Relaxed structures from a DFT study of these cases:
- bis(acetylacetonato)dioxomolybdenum adsorbed on a full inhibitor layer of acetic acid (bound by AcOH + NH2* → C2H3O2* + NH3; 4.3 per nm²) on amorphous Si3N4 with 4.3 NH2 and 4.3 NH per nm²
- the reaction N-H* + MoO2(acac)2 → N-MoO2(acac)* + Hacac (MoO2(acac)2 = bis(acetylacetonato)dioxomolybdenum) at a full inhibitor layer of acetic acid (bound by AcOH + NH2* → C2H3O2* + NH3; 4.3 per nm²) on amorphous Si3N4 with 4.3 NH2 and 4.3 NH per nm²
- the reaction [C2H3O2]* + MoO2(acac)2 → acac* + [C2H3O2]MoO2(acac) (MoO2(acac)2 = bis(acetylacetonato)dioxomolybdenum) at a full inhibitor layer of acetic acid (bound by AcOH + NH2* → C2H3O2* + NH3; 4.3 per nm²) on amorphous Si3N4 with 4.3 NH2 and 4.3 NH per nm²
- bis(acetylacetonato)dioxomolybdenum adsorbed on a full inhibitor layer of acetic acid (bound by AcOH + NH2* → C2H3O2* + NH3; 4.3 per nm²), less one molecule per cell, on amorphous Si3N4 with 4.3 NH2 and 4.3 NH per nm²
- the reaction N-H* + MoO2(acac)2 → N-MoO2(acac)* + Hacac (MoO2(acac)2 = bis(acetylacetonato)dioxomolybdenum) at a full inhibitor layer of acetic acid (bound by AcOH + NH2* → C2H3O2* + NH3; 4.3 per nm²), less one molecule per cell, on amorphous Si3N4 with 4.3 NH2 and 4.3 NH per nm²
- the reaction [C2H3O2]* + MoO2(acac)2 → acac* + [C2H3O2]MoO2(acac) (MoO2(acac)2 = bis(acetylacetonato)dioxomolybdenum) at a full inhibitor layer of acetic acid (bound by AcOH + NH2* → C2H3O2* + NH3; 4.3 per nm²), less one molecule per cell, on amorphous Si3N4 with 4.3 NH2 and 4.3 NH per nm²

They can include metastable forms and reference structures, such as a clean host or a free molecule. Learned potentials proposed many of the starting structures, and made any amorphous part.

A slab (C20H47MoN41O16Si31), relaxed in r2SCAN+rVV10 with the first 39 atoms held:
156
Lattice="10.7284 0 0 0.5929 10.8538 0 0 0 30" pbc="T T F"
H 2.188 4.547 6
H 5.754 2.33 6.18
H 10.494 4.261 6.169
H 3.997 7.335 6.398
H 6.981 8.052 6.418
H 3.483 2.948 6.589
H 6.258 10.457 6.727
H 5.228 4.859 6.786
Si 1.007 4.577 6.898
H 1.956 8.568 7.009
H 10.335 1.802 7.178
N 3.734 6.919 7.282
Si 5.192 1.868 7.478
N 3.711 2.662 7.536
N 8.811 6.255 7.483
H 2.967 10.382 7.474
N 5.474 0.144 7.553
H 8.732 0.884 7.606
H 11.187 8.916 7.608
N 0.959 6.191 7.706
Si 7.428 7.49 7.714
N 8.138 0.096 7.828
Si 4.791 5.75 7.882
Si 2.231 7.385 7.867
N 10.335 8.554 8.019
N 1.193 3.546 8.275
Si 10.277 6.88 8.401
N 3.258 10.443 8.433
Si 10.619 2.415 8.501
N 6.178 6.616 8.522
Si 6.697 0.455 8.707
N 6.376 2.136 8.839
Si 2.889 3.427 8.774
Si 9.291 9.658 8.783
Si 8.696 4.95 8.914
N 7.897 8.588 8.904
N 9.094 3.269 8.985
N 3.942 4.813 9.137
N 2.371 7.853 9.543
Si 2.259 0.792 9.615
N 0.538 1.146 9.576
Si 3.479 9.259 9.636
Si 7.489 3.039 9.836
N 9.796 5.964 9.792
N 7.27 4.747 9.883
N 3.081 2.261 9.984
N 4.976 8.63 10.002
Si 6.627 8.924 10.023
Si 6.416 6.204 10.218
N 7.106 10.53 10.342
N 9.647 10.519 10.307
Si 3.934 5.086 10.829
N 3.408 10.558 10.809
Si 10.522 0.256 10.903
Si 1.975 7.07 11.106
N 7.008 7.611 11.108
N 5.008 6.286 11.24
N 2.302 5.335 11.269
N 7.767 2.494 11.473
Si 10.032 5.75 11.458
Si 8.431 10.29 11.501
Si 3.669 2.451 11.593
N 4.668 3.79 11.628
Si 4.729 7.947 11.638
N 0.963 9.678 11.619
N 10.512 4.105 11.823
N 0.394 7.043 11.758
N 4.746 1.251 12.138
N 3.047 8.005 12.135
N 10.461 1.358 12.289
Si 9.419 2.76 12.258
Si 1.446 4.233 12.322
N 8.985 8.828 12.332
Si 4.363 10.71 12.263
Si 10.655 8.556 12.442
Si 6.434 1.698 12.486
N 2.218 2.695 12.539
N 8.703 6.001 12.504
Si 7.947 7.496 12.513
H 4.902 4.103 12.568
N 5.207 9.279 12.653
N 7.285 0.279 12.858
Si 2.143 9.361 12.851
Si 1.278 1.397 13.198
H 6.017 9.37 13.248
H 8.589 5.397 13.311
N 2.921 10.852 13.306
H 7.753 0.192 13.753
O 9.036 3.197 13.817
O 6.247 2.661 13.857
O 1.358 4.93 13.866
O 7.06 7.694 13.907
N 0.87 8.808 13.882
O 3.581 5.114 14.119
C 2.456 5.253 14.559
O 0.841 1.846 14.728
H 0.909 8.173 14.665
C 6.573 6.816 14.809
C 5.573 2.177 14.927
O 6.918 5.662 14.859
O 5.164 1.038 14.988
C 8.917 2.633 15.026
H 4.814 7.965 15.106
O 8.62 1.473 15.204
H 4.986 4.105 15.591
C 5.58 7.474 15.711
O 9.488 7.245 15.758
H 2.706 0.061 15.863
C 1.444 1.743 15.938
C 2.166 5.816 15.912
H 2.394 6.885 15.912
C 5.407 3.191 16.01
H 10.241 3.91 16.042
H 8.59 4.52 15.955
C 9.189 3.62 16.108
H 1.603 10.504 16.09
H 1.13 5.668 16.195
H 6.09 8.245 16.292
C 1.787 0.359 16.377
H 6.391 3.454 16.405
H 5.131 6.741 16.374
O 1.628 2.738 16.598
H 2.818 5.336 16.641
H 4.771 2.782 16.793
H 5.932 0.024 17.033
H 7.388 0.972 16.987
H 8.991 3.173 17.08
O 0.605 8.424 17.32
O 8.665 9.372 17.346
Mo 9.785 7.73 17.357
H 1.949 0.348 17.452
C 6.739 0.406 17.663
O 7.853 6.868 17.985
H 5.708 5.14 18.148
O 10.411 5.977 18.112
C 8.115 10.136 18.233
H 6.327 1.051 18.437
H 0.623 3.59 18.484
C 7.593 5.894 18.741
C 9.908 5.088 18.9
C 6.145 5.628 19.024
H 5.617 6.57 19.168
C 8.577 5.038 19.275
C 10.889 4.062 19.356
O 9.689 8.107 19.545
C 8.235 9.958 19.601
H 8.264 4.232 19.924
H 0.963 4.56 19.907
H 6.005 4.976 19.886
H 10.426 3.305 19.985
C 9.026 8.956 20.195
H 7.712 10.651 20.243
C 9.123 8.872 21.691
H 8.845 7.865 22.006
H 10.163 9.023 21.987
H 8.493 9.602 22.195

A slab (C20H47MoN41O16Si31), relaxed in r2SCAN+rVV10 with the first 39 atoms held:
156
Lattice="10.7284 0 0 0.5929 10.8538 0 0 0 30" pbc="T T F"
H 2.188 4.547 6
H 5.754 2.33 6.18
H 10.494 4.261 6.169
H 3.997 7.335 6.398
H 6.981 8.052 6.418
H 3.483 2.948 6.589
H 6.258 10.457 6.727
H 5.228 4.859 6.786
Si 1.007 4.577 6.898
H 1.956 8.568 7.009
H 10.335 1.802 7.178
N 3.734 6.919 7.282
Si 5.192 1.868 7.478
N 3.711 2.662 7.536
N 8.811 6.255 7.483
H 2.967 10.382 7.474
N 5.474 0.144 7.553
H 8.732 0.884 7.606
H 11.187 8.916 7.608
N 0.959 6.191 7.706
Si 7.428 7.49 7.714
N 8.138 0.096 7.828
Si 4.791 5.75 7.882
Si 2.231 7.385 7.867
N 10.335 8.554 8.019
N 1.193 3.546 8.275
Si 10.277 6.88 8.401
N 3.258 10.443 8.433
Si 10.619 2.415 8.501
N 6.178 6.616 8.522
Si 6.697 0.455 8.707
N 6.376 2.136 8.839
Si 2.889 3.427 8.774
Si 9.291 9.658 8.783
Si 8.696 4.95 8.914
N 7.897 8.588 8.904
N 9.094 3.269 8.985
N 3.942 4.813 9.137
N 2.371 7.853 9.543
Si 2.262 0.794 9.616
N 0.54 1.147 9.576
Si 3.48 9.259 9.635
Si 7.49 3.039 9.836
N 9.798 5.961 9.79
N 7.27 4.747 9.883
N 3.082 2.263 9.989
N 4.975 8.63 10.001
Si 6.627 8.925 10.024
Si 6.416 6.204 10.217
N 7.106 10.531 10.341
N 9.648 10.52 10.306
Si 3.933 5.084 10.831
N 3.413 10.558 10.807
Si 10.523 0.256 10.9
Si 1.975 7.067 11.104
N 7.006 7.61 11.107
N 5.006 6.286 11.238
N 2.301 5.332 11.272
N 7.767 2.495 11.473
Si 10.033 5.748 11.457
Si 8.431 10.293 11.5
Si 3.669 2.454 11.601
N 4.669 3.791 11.632
Si 4.728 7.945 11.635
N 0.966 9.678 11.615
N 10.508 4.101 11.824
N 0.393 7.044 11.751
N 3.046 8.002 12.135
N 4.744 1.253 12.155
N 10.463 1.355 12.289
Si 9.416 2.757 12.268
Si 1.441 4.234 12.328
N 8.984 8.83 12.327
Si 4.365 10.708 12.261
Si 10.654 8.557 12.432
Si 6.439 1.701 12.492
N 2.218 2.698 12.548
N 8.711 6.009 12.504
Si 7.946 7.499 12.51
H 4.914 4.105 12.57
N 5.213 9.278 12.645
Si 2.141 9.357 12.849
N 7.297 0.286 12.856
Si 1.276 1.394 13.194
H 8.546 5.377 13.279
H 5.987 9.344 13.288
N 2.919 10.848 13.301
H 7.746 0.182 13.759
O 9.028 3.176 13.824
O 6.252 2.672 13.856
O 1.332 4.943 13.866
O 7.071 7.696 13.915
N 0.865 8.802 13.879
O 3.55 5.118 14.136
C 2.422 5.281 14.561
H 0.884 8.135 14.636
O 0.841 1.842 14.73
O 6.807 5.591 14.656
C 6.514 6.756 14.721
C 5.632 2.167 14.946
O 5.307 1 15.026
C 8.902 2.624 15.045
H 4.67 7.72 15.045
O 8.626 1.463 15.233
H 4.859 4.03 15.59
C 5.512 7.365 15.646
H 3.072 0.42 15.714
H 2.328 6.971 15.833
C 1.532 1.866 15.891
H 8.466 4.495 15.943
C 2.129 5.897 15.893
O 9.686 7.069 15.863
C 5.398 3.181 16.013
H 10.156 4.008 16.023
C 9.13 3.644 16.107
H 5.95 8.23 16.147
H 2.096 10.592 16.119
H 1.101 5.739 16.2
C 2.17 0.581 16.31
H 6.351 3.579 16.365
H 5.179 6.628 16.369
O 1.577 2.88 16.546
H 2.819 5.48 16.625
H 6.653 0.422 16.794
H 4.842 2.725 16.829
H 8.972 3.216 17.095
H 2.445 0.652 17.358
O 8.414 9.093 17.385
Mo 9.164 7.254 17.468
O 7.674 6.447 17.555
C 7.108 0.425 17.783
C 8.769 10.248 17.848
H 7.488 1.418 18.009
O 10.963 8.392 18.003
O 10.312 5.787 18.212
C 10.009 10.51 18.404
H 6.327 0.159 18.502
C 11.046 9.563 18.473
H 2.443 9.487 18.638
H 1.86 4.542 18.666
H 9.6 0.653 18.778
H 0.514 3.479 18.895
C 1.595 9.903 19.18
H 1.13 0.121 19.322
C 1.025 4.336 19.337
C 10.832 5.508 19.359
O 8.974 7.691 19.647
H 1.57 9.418 20.161
H 1.394 4.089 20.33
C 10.573 6.202 20.528
C 9.633 7.249 20.621
H 0.349 5.88 21.427
H 9.507 8.962 21.869
C 9.359 7.884 21.955
H 8.31 7.729 22.213
H 9.99 7.487 22.748

A slab (C20H47MoN41O16Si31), relaxed in r2SCAN+rVV10 with the first 39 atoms held:
156
Lattice="10.7284 0 0 0.5929 10.8538 0 0 0 30" pbc="T T F"
H 2.188 4.547 6
H 5.754 2.33 6.18
H 10.494 4.261 6.169
H 3.997 7.335 6.398
H 6.981 8.052 6.418
H 3.483 2.948 6.589
H 6.258 10.457 6.727
H 5.228 4.859 6.786
Si 1.007 4.577 6.898
H 1.956 8.568 7.009
H 10.335 1.802 7.178
N 3.734 6.919 7.282
Si 5.192 1.868 7.478
N 3.711 2.662 7.536
N 8.811 6.255 7.483
H 2.967 10.382 7.474
N 5.474 0.144 7.553
H 8.732 0.884 7.606
H 11.187 8.916 7.608
N 0.959 6.191 7.706
Si 7.428 7.49 7.714
N 8.138 0.096 7.828
Si 4.791 5.75 7.882
Si 2.231 7.385 7.867
N 10.335 8.554 8.019
N 1.193 3.546 8.275
Si 10.277 6.88 8.401
N 3.258 10.443 8.433
Si 10.619 2.415 8.501
N 6.178 6.616 8.522
Si 6.697 0.455 8.707
N 6.376 2.136 8.839
Si 2.889 3.427 8.774
Si 9.291 9.658 8.783
Si 8.696 4.95 8.914
N 7.897 8.588 8.904
N 9.094 3.269 8.985
N 3.942 4.813 9.137
N 2.371 7.853 9.543
Si 2.261 0.793 9.616
N 0.54 1.148 9.578
Si 3.479 9.259 9.637
Si 7.489 3.039 9.836
N 9.795 5.964 9.791
N 7.27 4.747 9.883
N 3.086 2.261 9.984
N 4.976 8.631 10.004
Si 6.627 8.924 10.024
Si 6.416 6.203 10.217
N 7.108 10.53 10.342
N 9.649 10.521 10.306
Si 3.934 5.085 10.83
N 3.41 10.558 10.811
Si 10.523 0.258 10.903
Si 1.975 7.067 11.104
N 7.011 7.608 11.104
N 5.007 6.287 11.238
N 2.302 5.332 11.267
N 7.766 2.493 11.473
Si 10.032 5.748 11.456
Si 8.433 10.291 11.5
Si 3.67 2.451 11.595
N 4.666 3.791 11.633
Si 4.725 7.945 11.638
N 0.963 9.679 11.619
N 10.509 4.101 11.813
N 0.393 7.041 11.753
N 4.746 1.252 12.147
N 3.045 8.003 12.132
N 10.463 1.357 12.292
Si 9.419 2.758 12.257
Si 1.442 4.228 12.317
N 8.986 8.827 12.328
Si 4.365 10.709 12.267
Si 10.655 8.554 12.436
Si 6.438 1.697 12.492
N 2.217 2.692 12.536
N 8.71 6.005 12.509
Si 7.947 7.497 12.509
H 4.906 4.105 12.572
N 5.211 9.278 12.646
Si 2.143 9.359 12.848
N 7.296 0.283 12.857
Si 1.28 1.397 13.204
H 8.571 5.385 13.3
H 5.987 9.344 13.287
N 2.92 10.848 13.312
H 7.74 0.17 13.761
O 9.034 3.204 13.812
O 6.251 2.66 13.861
O 1.337 4.92 13.856
O 7.065 7.702 13.906
N 0.87 8.798 13.878
O 3.551 5.176 14.144
C 2.417 5.272 14.568
H 0.928 8.144 14.645
O 0.856 1.875 14.729
O 6.896 5.659 14.83
C 6.594 6.826 14.819
C 5.596 2.161 14.938
O 5.226 1.01 15.006
C 8.928 2.653 15.029
O 8.658 1.489 15.219
H 4.87 7.993 15.225
H 4.965 4.082 15.593
C 5.674 7.505 15.781
C 2.058 5.757 15.932
H 1.132 6.325 15.905
O 9.481 7.189 15.917
H 1.181 10.44 15.935
H 2.921 10.651 15.891
C 1.264 1.612 15.991
C 5.402 3.176 16.015
H 10.204 4.017 16.007
H 8.52 4.522 15.956
C 9.176 3.661 16.1
C 1.409 0.172 16.349
H 6.231 8.278 16.314
H 6.379 3.459 16.414
H 2.865 6.348 16.358
H 5.271 6.784 16.485
H 1.876 4.876 16.554
O 1.445 2.529 16.758
H 4.773 2.756 16.797
H 7.493 0.932 17.041
H 5.987 0.064 17.116
H 9.027 3.208 17.077
H 1.46 0.063 17.428
Mo 9.729 7.645 17.535
O 8.612 9.291 17.477
O 0.545 8.345 17.562
C 6.816 0.42 17.733
O 7.796 6.756 18.1
H 5.643 5.039 18.188
O 10.357 5.888 18.28
C 8.128 10.126 18.34
H 6.443 1.11 18.487
H 0.534 3.456 18.621
C 7.524 5.767 18.832
C 9.84 4.976 19.032
C 6.072 5.494 19.085
H 5.543 6.432 19.256
C 8.5 4.904 19.368
C 10.816 3.946 19.491
O 9.548 8.021 19.711
C 8.253 9.989 19.712
H 5.919 4.814 19.921
H 8.177 4.082 19.991
H 0.898 4.439 20.031
H 10.348 3.199 20.129
C 8.952 8.938 20.335
H 7.786 10.738 20.334
C 9.006 8.866 21.834
H 10.041 8.734 22.149
H 8.456 7.981 22.16
H 8.581 9.747 22.31

A slab (C10H33N41O10Si31), relaxed in r2SCAN+rVV10 with the first 39 atoms held:
125
Lattice="10.7284 0 0 0.5929 10.8538 0 0 0 25" pbc="T T F"
H 2.188 4.547 6
H 5.754 2.33 6.18
H 10.494 4.261 6.169
H 3.997 7.335 6.398
H 6.981 8.052 6.418
H 3.483 2.948 6.589
H 6.258 10.457 6.727
H 5.228 4.859 6.786
Si 1.007 4.577 6.898
H 1.956 8.568 7.009
H 10.335 1.802 7.179
N 3.734 6.919 7.282
Si 5.192 1.868 7.478
N 3.711 2.662 7.536
N 8.811 6.255 7.483
H 2.967 10.382 7.474
N 5.474 0.144 7.553
H 8.732 0.884 7.606
H 11.187 8.916 7.608
N 0.959 6.191 7.706
Si 7.428 7.49 7.714
N 8.138 0.096 7.828
Si 4.791 5.75 7.882
Si 2.231 7.385 7.867
N 10.335 8.554 8.019
N 1.193 3.546 8.275
Si 10.277 6.88 8.401
N 3.258 10.443 8.433
Si 10.619 2.415 8.501
N 6.178 6.616 8.522
Si 6.697 0.455 8.707
N 6.376 2.136 8.839
Si 2.889 3.427 8.774
Si 9.291 9.658 8.783
Si 8.696 4.95 8.914
N 7.897 8.588 8.904
N 9.094 3.269 8.985
N 3.942 4.813 9.137
N 2.371 7.853 9.543
Si 2.26 0.794 9.617
N 0.537 1.142 9.573
Si 3.484 9.26 9.636
Si 7.492 3.038 9.835
N 9.798 5.961 9.788
N 7.268 4.743 9.876
N 3.081 2.263 9.989
N 4.979 8.632 10.021
Si 6.635 8.918 10.035
Si 6.419 6.199 10.212
N 7.106 10.529 10.346
N 9.643 10.504 10.317
Si 3.932 5.092 10.829
N 3.416 10.56 10.81
Si 10.515 0.259 10.902
Si 1.966 7.069 11.104
N 7.051 7.584 11.08
N 5.01 6.291 11.235
N 2.299 5.337 11.273
Si 10.031 5.747 11.448
N 7.774 2.502 11.472
Si 8.422 10.294 11.518
Si 3.67 2.456 11.603
N 4.66 3.8 11.634
Si 4.702 7.94 11.642
N 0.96 9.685 11.629
N 10.512 4.105 11.817
N 11.111 7.048 11.751
N 3.033 7.996 12.141
N 4.751 1.264 12.16
N 10.466 1.362 12.281
Si 9.419 2.763 12.27
Si 1.441 4.231 12.324
Si 4.382 10.711 12.258
Si 10.648 8.56 12.444
N 8.972 8.832 12.374
Si 6.446 1.719 12.499
N 2.219 2.698 12.547
N 8.7 5.984 12.5
Si 7.939 7.484 12.503
H 4.912 4.107 12.571
N 5.258 9.282 12.603
N 7.311 0.312 12.864
Si 2.144 9.362 12.85
Si 1.281 1.392 13.191
N 2.939 10.843 13.312
H 8.759 5.465 13.369
H 5.737 9.22 13.488
H 7.726 0.19 13.78
O 6.278 2.728 13.83
O 9.072 3.187 13.842
O 1.316 4.934 13.862
O 6.936 7.526 13.851
N 0.877 8.789 13.884
O 3.515 5.242 14.188
C 2.369 5.339 14.577
H 0.965 8.098 14.614
O 0.806 1.743 14.728
C 5.702 2.247 14.971
O 5.355 1.099 15.089
C 8.991 2.605 15.06
C 7.214 7.059 15.085
O 8.605 1.479 15.241
O 8.305 6.646 15.399
H 5.202 6.543 15.505
H 4.799 4.022 15.654
C 1.574 1.774 15.855
H 10.446 3.857 15.946
C 1.991 5.917 15.908
C 5.553 3.313 16.004
H 0.938 6.19 15.95
C 6.011 7.113 15.97
O 2.268 2.72 16.118
C 9.415 3.552 16.137
H 6.49 3.858 16.122
H 8.818 4.465 16.098
H 2.629 6.772 16.132
H 5.675 8.15 16.057
H 2.374 10.559 16.135
C 1.384 0.556 16.695
H 2.18 5.147 16.659
H 0.317 0.371 16.831
H 5.234 2.874 16.945
H 6.248 6.715 16.953
H 9.329 3.076 17.11
H 1.897 0.659 17.647

A slab (C20H47MoN41O16Si31), relaxed in r2SCAN+rVV10 with the first 39 atoms held:
156
Lattice="10.7284 0 0 0.5929 10.8538 0 0 0 30" pbc="T T F"
H 2.188 4.547 6
H 5.754 2.33 6.18
H 10.494 4.261 6.169
H 3.997 7.335 6.398
H 6.981 8.052 6.417
H 3.483 2.948 6.589
H 6.258 10.457 6.727
H 5.228 4.859 6.786
Si 1.007 4.577 6.898
H 1.956 8.568 7.009
H 10.335 1.802 7.178
N 3.734 6.919 7.282
Si 5.192 1.868 7.478
N 3.711 2.662 7.536
N 8.811 6.255 7.483
H 2.967 10.382 7.474
N 5.474 0.144 7.553
H 8.732 0.884 7.606
H 11.187 8.916 7.608
N 0.959 6.191 7.706
Si 7.428 7.49 7.714
N 8.138 0.096 7.828
Si 4.791 5.75 7.882
Si 2.231 7.385 7.867
N 10.335 8.554 8.019
N 1.193 3.546 8.275
Si 10.277 6.88 8.401
N 3.258 10.443 8.433
Si 10.619 2.415 8.501
N 6.178 6.616 8.522
Si 6.697 0.455 8.707
N 6.376 2.136 8.839
Si 2.889 3.427 8.774
Si 9.291 9.658 8.783
Si 8.696 4.95 8.914
N 7.897 8.588 8.904
N 9.094 3.269 8.985
N 3.942 4.813 9.137
N 2.371 7.853 9.543
Si 2.265 0.797 9.614
N 0.542 1.15 9.577
Si 3.477 9.264 9.637
Si 7.492 3.035 9.837
N 9.805 5.96 9.798
N 7.267 4.74 9.877
N 3.104 2.255 9.976
N 4.967 8.633 10.028
Si 6.626 8.912 10.028
Si 6.41 6.194 10.208
N 7.1 10.526 10.335
N 9.644 10.524 10.309
Si 3.931 5.085 10.83
N 3.412 10.565 10.812
Si 10.519 0.265 10.899
Si 1.964 7.064 11.111
N 7.04 7.576 11.057
N 4.999 6.291 11.236
N 2.295 5.332 11.268
N 7.782 2.487 11.471
Si 10.035 5.745 11.467
Si 8.417 10.305 11.496
Si 3.689 2.437 11.591
N 4.67 3.787 11.619
Si 4.688 7.938 11.648
N 0.956 9.67 11.601
N 10.53 4.109 11.849
N 0.387 7.051 11.782
N 4.755 1.25 12.191
N 3.012 7.994 12.165
N 10.474 1.352 12.295
Si 9.428 2.756 12.283
Si 1.468 4.21 12.323
N 8.942 8.823 12.316
Si 4.369 10.702 12.264
Si 10.616 8.576 12.405
Si 6.462 1.71 12.513
N 2.221 2.66 12.501
N 8.696 5.984 12.501
Si 7.913 7.467 12.482
H 4.922 4.093 12.557
N 5.253 9.279 12.603
N 7.374 0.334 12.862
Si 2.103 9.353 12.865
Si 1.296 1.379 13.184
N 2.915 10.814 13.31
H 8.694 5.465 13.374
H 5.707 9.205 13.501
O 6.293 2.744 13.825
O 9.093 3.201 13.846
O 6.863 7.518 13.783
H 8.113 10.816 13.79
O 1.519 4.767 13.92
N 0.797 8.839 13.934
O 3.716 5.235 14.039
C 2.638 5.077 14.578
O 0.844 1.69 14.767
C 6.794 6.813 14.92
C 5.86 2.223 14.999
O 5.657 1.041 15.146
C 9.019 2.687 15.087
O 7.454 5.83 15.144
O 10.574 6.505 15.067
O 8.975 8.611 15.142
O 8.622 1.573 15.324
H 4.834 7.514 15.343
Mo 10.565 8.14 15.509
O 2.898 2.126 15.577
H 5.086 4.083 15.645
C 1.755 1.786 15.758
H 10.494 3.959 15.909
C 5.79 7.4 15.858
H 2.925 9.313 15.928
C 5.704 3.278 16.043
H 8.895 4.612 15.991
C 9.456 3.687 16.107
C 2.457 5.18 16.062
H 6.144 8.391 16.149
O 3.701 9.922 16.074
H 6.68 3.714 16.26
H 1.436 5.45 16.315
H 2.699 4.201 16.482
H 3.166 5.903 16.459
O 1.856 8.219 16.587
H 5.674 6.768 16.735
H 5.259 2.854 16.939
H 0.624 0.509 17.039
O 10.458 9.681 17.044
C 1.176 1.449 17.094
H 9.336 3.286 17.111
H 6.057 10.465 17.171
O 9.81 7.102 17.34
C 4.044 9.813 17.331
H 8.496 1.064 17.403
H 0.456 2.219 17.372
H 4.313 0.866 17.457
C 5.155 10.695 17.744
H 1.965 1.407 17.841
C 2.273 8.187 17.789
C 9.477 9.896 17.833
H 7.636 5.821 17.997
C 8.877 7.534 18.075
C 3.389 8.951 18.19
C 8.686 0.452 18.29
C 8.619 8.894 18.295
H 1.164 6.453 18.372
H 9.604 0.821 18.753
C 8.051 6.483 18.761
C 1.577 7.356 18.815
H 5.349 10.618 18.812
H 7.864 0.538 18.999
H 7.811 9.172 18.956
H 0.732 7.931 19.206
H 3.721 8.892 19.216
H 8.698 5.873 19.396
H 7.248 6.906 19.363
H 2.247 7.119 19.64

A slab (C15H39MoN41O14Si31), relaxed in r2SCAN+rVV10 with the first 39 atoms held:
141
Lattice="10.7284 0 0 0.5929 10.8538 0 0 0 30" pbc="T T F"
H 2.188 4.547 6
H 5.754 2.33 6.18
H 10.494 4.261 6.169
H 3.997 7.335 6.398
H 6.981 8.052 6.417
H 3.483 2.948 6.589
H 6.258 10.457 6.727
H 5.228 4.859 6.786
Si 1.007 4.577 6.898
H 1.956 8.568 7.009
H 10.335 1.802 7.178
N 3.734 6.919 7.282
Si 5.192 1.868 7.478
N 3.711 2.662 7.536
N 8.811 6.255 7.483
H 2.967 10.382 7.474
N 5.474 0.144 7.553
H 8.732 0.884 7.606
H 11.187 8.916 7.608
N 0.959 6.191 7.706
Si 7.428 7.49 7.714
N 8.138 0.096 7.828
Si 4.791 5.75 7.882
Si 2.231 7.385 7.867
N 10.335 8.554 8.019
N 1.193 3.546 8.275
Si 10.277 6.88 8.401
N 3.258 10.443 8.433
Si 10.619 2.415 8.501
N 6.178 6.616 8.522
Si 6.697 0.455 8.707
N 6.376 2.136 8.839
Si 2.889 3.427 8.774
Si 9.291 9.658 8.783
Si 8.696 4.95 8.914
N 7.897 8.588 8.904
N 9.094 3.269 8.985
N 3.942 4.813 9.137
N 2.371 7.853 9.543
Si 2.264 0.794 9.618
N 0.54 1.144 9.57
Si 3.481 9.261 9.637
Si 7.489 3.038 9.837
N 9.8 5.96 9.786
N 7.27 4.746 9.882
N 3.082 2.264 9.992
N 4.975 8.631 10.015
Si 6.629 8.923 10.028
Si 6.416 6.203 10.215
N 7.107 10.531 10.344
N 9.647 10.512 10.309
Si 3.936 5.081 10.832
N 3.413 10.558 10.813
Si 10.52 0.262 10.893
Si 1.98 7.061 11.099
N 7.021 7.603 11.096
N 5.008 6.286 11.24
N 2.302 5.329 11.269
Si 10.037 5.738 11.446
N 7.767 2.488 11.469
Si 8.429 10.302 11.507
Si 3.67 2.446 11.609
N 4.664 3.787 11.635
Si 4.715 7.941 11.645
N 0.966 9.677 11.605
N 0.395 7.04 11.737
N 10.52 4.097 11.805
N 3.034 8 12.14
N 4.745 1.249 12.17
N 10.46 1.355 12.276
Si 9.414 2.759 12.264
Si 1.444 4.224 12.317
N 8.977 8.83 12.343
Si 4.366 10.707 12.273
Si 10.645 8.549 12.39
Si 6.442 1.71 12.513
N 2.212 2.687 12.55
N 8.715 5.998 12.487
Si 7.947 7.484 12.501
H 4.926 4.094 12.57
N 5.217 9.273 12.647
Si 2.139 9.359 12.85
N 7.327 0.309 12.866
Si 1.271 1.389 13.196
H 8.573 5.378 13.277
N 2.913 10.842 13.314
H 5.926 9.298 13.363
H 7.652 0.1 13.802
O 6.245 2.709 13.841
O 9.057 3.238 13.804
O 1.365 4.877 13.882
O 7.044 7.633 13.9
N 0.864 8.737 13.869
O 3.576 5.235 14.088
C 2.463 5.218 14.569
O 0.687 1.664 14.736
O 7.023 5.533 14.711
C 6.663 6.68 14.78
C 5.712 2.169 14.973
O 5.456 0.992 15.062
C 8.898 2.802 15.071
H 4.847 7.604 15.331
O 8.455 1.721 15.355
O 9.896 7.212 15.437
H 4.883 3.991 15.648
Mo 10.951 8.532 15.681
C 5.751 7.234 15.823
H 4.613 9.999 15.823
C 1.395 1.864 15.86
O 2.523 2.3 15.862
H 10.384 4.068 15.886
H 8.794 4.779 15.851
C 5.498 3.181 16.044
C 9.328 3.85 16.049
C 2.184 5.548 16.002
O 2.23 9.187 16.019
O 9.973 9.872 16.012
H 1.13 5.754 16.174
H 6.456 3.62 16.32
H 2.809 6.385 16.315
H 6.235 8.079 16.312
H 5.493 6.461 16.541
H 2.476 4.675 16.593
C 4.238 10.087 16.839
H 10.336 1.214 16.888
H 5.017 2.709 16.895
H 3.394 0.294 16.95
C 3.007 9.272 17.025
C 0.633 1.503 17.103
H 9.155 3.511 17.067
H 1.146 0.669 17.587
O 0.582 7.876 17.611
H 5.012 9.842 17.564
H 0.673 2.344 17.796
C 2.712 8.671 18.257
C 1.517 8 18.479
H 3.431 8.742 19.06
H 1.078 6.277 19.631
C 1.232 7.346 19.794
H 11.027 7.743 20.198
H 2.037 7.493 20.51
